Relaxed surfaces of Ni2Pd4Au3Ag (P4mm)

Miller indices refer to the conventional cell with roughly a = 2.8 Å, c = 18.8 Å. A slab's termination, or an adsorbate's site, needn't be the most stable one. Unless it was free, the lattice is the bulk crystal's, which may come from another functional.

A (001) slab (1 Ag, 3 Au, 2 Ni and 4 Pd atoms, net moment 1.8 μB), relaxed in RPBE with the first 5 atoms held:
10
Lattice="2.8766 0 0 0 2.8766 0 0 0 31.4743" pbc="T T F"
Ag 1.438 1.438 5.988
Pd 0 0 8.005
Au 1.438 1.438 10.058
Pd 0 0 12.139
Ni 1.438 1.438 13.814
Ni 0 0 15.169
Pd 1.438 1.438 16.842
Au 0 0 18.922
Pd 1.438 1.438 20.972
Au 0 0 23.008

A (001) slab with O added as an adsorbate (5 Ag, 15 Au, 10 Ni, 1 O and 20 Pd atoms, net moment 9.3 μB), relaxed in RPBE with the first 25 atoms held:
51
Lattice="2.8766 5.7533 0 -5.7533 2.8766 0 0 0 31.4743" pbc="T T F"
Au 0 0 5.967
Au -2.877 2.877 5.967
Au 0 2.877 5.967
Au -2.877 5.753 5.967
Au 0 5.753 5.967
Pd -1.438 1.438 8.002
Pd -4.315 4.315 8.002
Pd -1.438 4.315 8.002
Pd 1.438 4.315 8.002
Pd -1.438 7.192 8.002
Au 0 0 10.053
Au -2.877 2.877 10.053
Au 0 2.877 10.053
Au -2.877 5.753 10.053
Au 0 5.753 10.053
Pd -1.438 1.438 12.132
Pd -4.315 4.315 12.132
Pd -1.438 4.315 12.132
Pd 1.438 4.315 12.132
Pd -1.438 7.192 12.132
Ni 0 0 13.806
Ni -2.877 2.877 13.806
Ni 0 2.877 13.806
Ni -2.877 5.753 13.806
Ni 0 5.753 13.806
Ni -1.438 1.438 15.156
Ni -4.312 4.316 15.157
Ni -1.439 4.318 15.157
Ni 1.439 4.312 15.157
Ni -1.441 7.19 15.157
Pd 0 0.002 16.829
Pd -2.876 2.875 16.829
Pd -0.002 2.876 16.829
Pd -2.877 5.753 16.837
Pd 0.002 5.754 16.829
Au -1.438 1.438 18.922
Au -4.324 4.312 18.908
Au -1.436 4.306 18.908
Au 1.436 4.324 18.908
Au -1.43 7.194 18.908
Pd -2.877 5.753 20.886
Pd -5.74 2.892 20.979
Pd -2.89 2.861 20.979
Pd -0.016 2.89 20.979
Pd 0.016 5.74 20.979
Ag -1.438 1.438 22.98
Ag -4.328 4.314 23.027
Ag -1.437 4.302 23.027
Ag 1.437 4.328 23.027
Ag -1.426 7.193 23.027
O -2.877 5.753 24.043

A (001) slab with O2H added as an adsorbate (5 Ag, 15 Au, 1 H, 10 Ni, 2 O and 20 Pd atoms, net moment 9.3 μB), relaxed in RPBE with the first 25 atoms held:
53
Lattice="2.8766 5.7533 0 -5.7533 2.8766 0 0 0 31.4743" pbc="T T F"
Au 0 0 5.967
Au -2.877 2.877 5.967
Au 0 2.877 5.967
Au -2.877 5.753 5.967
Au 0 5.753 5.967
Pd -1.438 1.438 8.002
Pd -4.315 4.315 8.002
Pd -1.438 4.315 8.002
Pd 1.438 4.315 8.002
Pd -1.438 7.192 8.002
Au 0 0 10.053
Au -2.877 2.877 10.053
Au 0 2.877 10.053
Au -2.877 5.753 10.053
Au 0 5.753 10.053
Pd -1.438 1.438 12.132
Pd -4.315 4.315 12.132
Pd -1.438 4.315 12.132
Pd 1.438 4.315 12.132
Pd -1.438 7.192 12.132
Ni 0 0 13.806
Ni -2.877 2.877 13.806
Ni 0 2.877 13.806
Ni -2.877 5.753 13.806
Ni 0 5.753 13.806
Ni -1.438 1.438 15.158
Ni -4.315 4.314 15.158
Ni -1.438 4.314 15.157
Ni 1.438 4.314 15.158
Ni -1.439 7.191 15.158
Pd -2.877 2.875 16.83
Pd 0 2.874 16.831
Pd -2.876 5.751 16.83
Pd 0.001 5.751 16.83
Pd -2.877 8.627 16.831
Au -1.439 1.442 18.908
Au -4.308 4.313 18.907
Au -1.437 4.313 18.918
Au 1.432 4.312 18.908
Au -1.437 7.182 18.907
Pd -2.875 8.626 20.922
Pd -2.881 2.865 20.967
Pd 0.009 2.868 20.966
Pd -2.885 5.753 20.969
Pd 0.007 5.759 20.971
Ag -1.444 1.463 23.004
Ag -4.287 4.326 23.011
Ag -1.435 4.309 22.956
Ag 1.415 4.301 23.007
Ag -1.424 7.156 23.012
O -5.678 2.868 24.441
O -5.408 2.863 25.91
H 2.31 5.739 26.256

A (001) slab with O2H added as an adsorbate (5 Ag, 15 Au, 1 H, 10 Ni, 2 O and 20 Pd atoms, net moment 9.3 μB), relaxed in RPBE with the first 25 atoms held:
53
Lattice="2.8766 5.7533 0 -5.7533 2.8766 0 0 0 31.4743" pbc="T T F"
Au 0 0 5.967
Au -2.877 2.877 5.967
Au 0 2.877 5.967
Au -2.877 5.753 5.967
Au 0 5.753 5.967
Pd -1.438 1.438 8.002
Pd -4.315 4.315 8.002
Pd -1.438 4.315 8.002
Pd 1.438 4.315 8.002
Pd -1.438 7.192 8.002
Au 0 0 10.053
Au -2.877 2.877 10.053
Au 0 2.877 10.053
Au -2.877 5.753 10.053
Au 0 5.753 10.053
Pd -1.438 1.438 12.132
Pd -4.315 4.315 12.132
Pd -1.438 4.315 12.132
Pd 1.438 4.315 12.132
Pd -1.438 7.192 12.132
Ni 0 0 13.806
Ni -2.877 2.877 13.806
Ni 0 2.877 13.806
Ni -2.877 5.753 13.806
Ni 0 5.753 13.806
Ni -1.442 1.438 15.16
Ni -4.315 4.315 15.16
Ni -1.438 4.316 15.16
Ni 1.438 4.314 15.16
Ni -1.437 7.191 15.159
Pd -2.878 2.877 16.838
Pd -0.003 2.874 16.836
Pd -2.878 5.754 16.837
Pd -0.001 5.751 16.84
Pd 2.875 5.753 16.834
Au -1.446 1.438 18.922
Au -4.322 4.31 18.911
Au -1.441 4.313 18.918
Au 1.44 4.315 18.912
Au -1.441 7.191 18.92
Pd -2.893 2.893 20.973
Pd 0.008 2.869 20.959
Pd 0.003 5.733 20.968
Pd -2.892 5.753 20.962
Pd 2.87 5.754 20.981
Ag -1.469 1.445 22.963
Ag -1.442 4.316 22.981
Ag -1.43 7.177 22.964
Ag -4.324 4.27 23.065
Ag 1.461 4.362 23.05
O 1.334 2.905 24.823
O -0.046 2.925 25.385
H 0.106 3.479 26.174
